Relaxed crystal structures

ScGaAs2 (Pmc21), relaxed in r2SCAN:
{"group": "Pmc2_1", "cell": {"a": 4.132, "b": 7.588, "c": 6.473}, "sites": [["Ga", "2a", 0, 0.3359, 0], ["Sc", "2b", 0.5, 0.8325, 0.9771], ["As", "2a", 0, 0.3591, 0.3765], ["As", "2b", 0.5, 0.8236, 0.3892]]}

NaGaTe2 (Pmc21), relaxed in r2SCAN:
{"group": "Pmc2_1", "cell": {"a": 4.283, "b": 8.777, "c": 7.38}, "sites": [["Ga", "2a", 0, 0.3569, 0], ["Na", "2b", 0.5, 0.8418, 0.9926], ["Te", "2a", 0, 0.374, 0.355], ["Te", "2b", 0.5, 0.8087, 0.4101]]}

NaGaTe2 (Cmc21), relaxed in r2SCAN:
{"group": "Cmc2_1", "cell": {"a": 4.237, "b": 16.877, "c": 7.226}, "sites": [["Ga", "4a", 0, 0.9252, 0], ["Na", "4a", 0, 0.6884, 0.9755], ["Te", "4a", 0, 0.934, 0.3605], ["Te", "4a", 0, 0.6636, 0.4057]]}

LaGaAs2 (Cmc21), relaxed in r2SCAN:
{"group": "Cmc2_1", "cell": {"a": 4.238, "b": 15.912, "c": 6.384}, "sites": [["Ga", "4a", 0, 0.912, 0], ["La", "4a", 0, 0.6793, 0.9148], ["As", "4a", 0, 0.9451, 0.3785], ["As", "4a", 0, 0.6774, 0.4162]]}

SrGaAsTe (Cmc21), relaxed in r2SCAN:
{"group": "Cmc2_1", "cell": {"a": 4.182, "b": 17.114, "c": 6.761}, "sites": [["Ga", "4a", 0, 0.9042, 0], ["Sr", "4a", 0, 0.6895, 0.9513], ["Te", "4a", 0, 0.9488, 0.3768], ["As", "4a", 0, 0.6729, 0.434]]}

ScGaAs2 (Cmc21), relaxed in r2SCAN:
{"group": "Cmc2_1", "cell": {"a": 3.922, "b": 14.989, "c": 5.982}, "sites": [["Ga", "4a", 0, 0.9134, 0], ["Sc", "4a", 0, 0.6856, 0.905], ["As", "4a", 0, 0.9313, 0.4025], ["As", "4a", 0, 0.6799, 0.3875]]}

YGaAs2 (Pmc21), relaxed in r2SCAN:
{"group": "Pmc2_1", "cell": {"a": 4.269, "b": 8.201, "c": 6.054}, "sites": [["Ga", "2a", 0, 0.3328, 0], ["Y", "2b", 0.5, 0.8271, 0.8991], ["As", "2a", 0, 0.3794, 0.4009], ["As", "2b", 0.5, 0.8201, 0.4001]]}

YGaAs2 (Pna21), relaxed in r2SCAN:
{"group": "Pna2_1", "cell": {"a": 6.084, "b": 10.236, "c": 6.082}, "sites": [["Ga", "4a", 0.0862, 0.1253, 0], ["Y", "4a", 0.4949, 0.1251, 0.4075], ["As", "4a", 0.0107, 0.1013, 0.3964], ["As", "4a", 0.4782, 0.149, 0.9055]]}

ScGaAs2 (Pna21), relaxed in r2SCAN:
{"group": "Pna2_1", "cell": {"a": 7.236, "b": 8.979, "c": 5.894}, "sites": [["Ga", "4a", 0.082, 0.1345, 0], ["Sc", "4a", 0.4122, 0.1218, 0.3856], ["As", "4a", 0.0535, 0.1089, 0.4113], ["As", "4a", 0.4116, 0.1398, 0.8872]]}

NaGaTe2 (Pna21), relaxed in r2SCAN:
{"group": "Pna2_1", "cell": {"a": 7.397, "b": 10.25, "c": 7.243}, "sites": [["Ga", "4a", 0.0651, 0.1265, 0], ["Na", "4a", 0.4291, 0.1172, 0.4712], ["Te", "4a", 0.0271, 0.0999, 0.3592], ["Te", "4a", 0.4054, 0.1566, 0.8993]]}
